Relaxed crystal structures

Ti(TeO3)2 (P21/c), relaxed in r2SCAN+rVV10:
{"group": "P2_1/c", "cell": {"a": 5.352, "b": 7.258, "c": 9.121, "beta": 124.21}, "sites": [["Ti", "2a", 0, 0, 0], ["Te", "4e", 0.3048, 0.1582, 0.7841], ["O", "4e", 0.1826, 0.0945, 0.2385], ["O", "4e", 0.2829, 0.7091, 0.5955], ["O", "4e", 0.2936, 0.1454, 0.9872]]}

Ti2GeO6 (I41/amd), relaxed in r2SCAN+rVV10:
{"group": "I4_1/amd", "origin": 1, "cell": {"a": 3.72, "c": 28.814}, "sites": [["Ge", "4a", 0, 0, 0], ["Ti", "8e", 0, 0, 0.3325], ["O", "8e", 0, 0, 0.0654], ["O", "8e", 0, 0, 0.2632], ["O", "8e", 0, 0, 0.4018]]}

Sn(TeO3)2 (P21/c), relaxed in r2SCAN+rVV10:
{"group": "P2_1/c", "cell": {"a": 4.885, "b": 8.668, "c": 7.089, "beta": 109.71}, "sites": [["Sn", "2a", 0, 0, 0], ["Te", "4e", 0.3848, 0.1441, 0.6717], ["O", "4e", 0.0806, 0.0621, 0.7434], ["O", "4e", 0.29, 0.1478, 0.1887], ["O", "4e", 0.3278, 0.6601, 0.5736]]}

Ge2TeO6 (P-31m), relaxed in r2SCAN+rVV10:
{"group": "P-31m", "cell": {"a": 4.948, "c": 4.62}, "sites": [["Ge", "2c", "1/3", "2/3", 0], ["Te", "1b", 0, 0, 0.5], ["O", "6k", 0.3627, 0, 0.2238]]}

TeSe2O6 (Pa-3), relaxed in r2SCAN+rVV10:
{"group": "Pa-3", "cell": {"a": 8.475}, "sites": [["Te", "4a", 0, 0, 0], ["Se", "8c", 0.3395, 0.3395, 0.3395], ["O", "24d", 0.4695, 0.4665, 0.2507]]}

SnTa2O6 (P-31m), relaxed in r2SCAN+rVV10:
{"group": "P-31m", "cell": {"a": 5.312, "c": 5.116}, "sites": [["Ta", "2c", "1/3", "2/3", 0], ["Sn", "1b", 0, 0, 0.5], ["O", "6k", 0.3796, 0, 0.2136]]}

Sb2O2(SO4) (C2/c), relaxed in r2SCAN:
{"group": "C2/c", "cell": {"a": 13.263, "b": 4.708, "c": 8.842, "beta": 112}, "sites": [["Sb", "8f", 0.1732, 0.5637, 0.0539], ["S", "4e", 0, 0.0398, 0.25], ["O", "8f", 0.2543, 0.9279, 0.1112], ["O", "8f", 0.9745, 0.2316, 0.1038], ["O", "8f", 0.0955, 0.87, 0.2672]]}

Hf2TeO6 (P-31m), relaxed in r2SCAN+rVV10:
{"group": "P-31m", "cell": {"a": 5.404, "c": 4.54}, "sites": [["Hf", "2c", "1/3", "2/3", 0], ["Te", "1b", 0, 0, 0.5], ["O", "6k", 0.3432, 0, 0.2395]]}
